Relaxed structures from a DFT study of an ordered monolayer of the alcohol C18H38O (R-OH → RO* + H*, R = octadecyl, H* on a surface anion) on bare Cu2O(111)

They can include metastable forms, forms that only their symmetry keeps from distorting, and reference structures, such as a clean host or a free molecule. Many lattices were held, and may come from another functional. Learned potentials proposed many of the starting structures, and made any amorphous part.

A slab (16 Cu and 8 O atoms), relaxed in rev-vdW-DF2 with the first 12 atoms held:
24
Lattice="2.9912 -5.1809 0 2.9912 5.1809 0 0 0 54" pbc="T T F"
O 3.5 1.739 1
Cu 1.951 -2.578 1.627
Cu 3.378 0.077 1.687
Cu 2.124 2.662 1.716
O 3.496 -1.709 2.111
Cu 0.98 -0.497 2.224
O 2.842 -4.786 3.472
Cu 3.041 -1.505 3.914
Cu 1.334 1.229 4.211
Cu 4.325 1.218 4.158
Cu 2.772 3.872 4.252
O 2.842 2.11 4.836
O 2.704 -1.302 5.75
Cu 4.25 -0.45 6.38
Cu 2.703 -3.029 6.453
Cu 1.218 -0.446 6.484
Cu 2.57 2.213 6.685
O 5.719 0.434 7.177
O 2.166 2.405 8.517
Cu 4.521 0.763 8.622
Cu 3.651 -1.786 9.009
Cu 3.772 3.195 9.022
Cu 2.175 0.637 9.09
O 2.159 -1.05 9.757
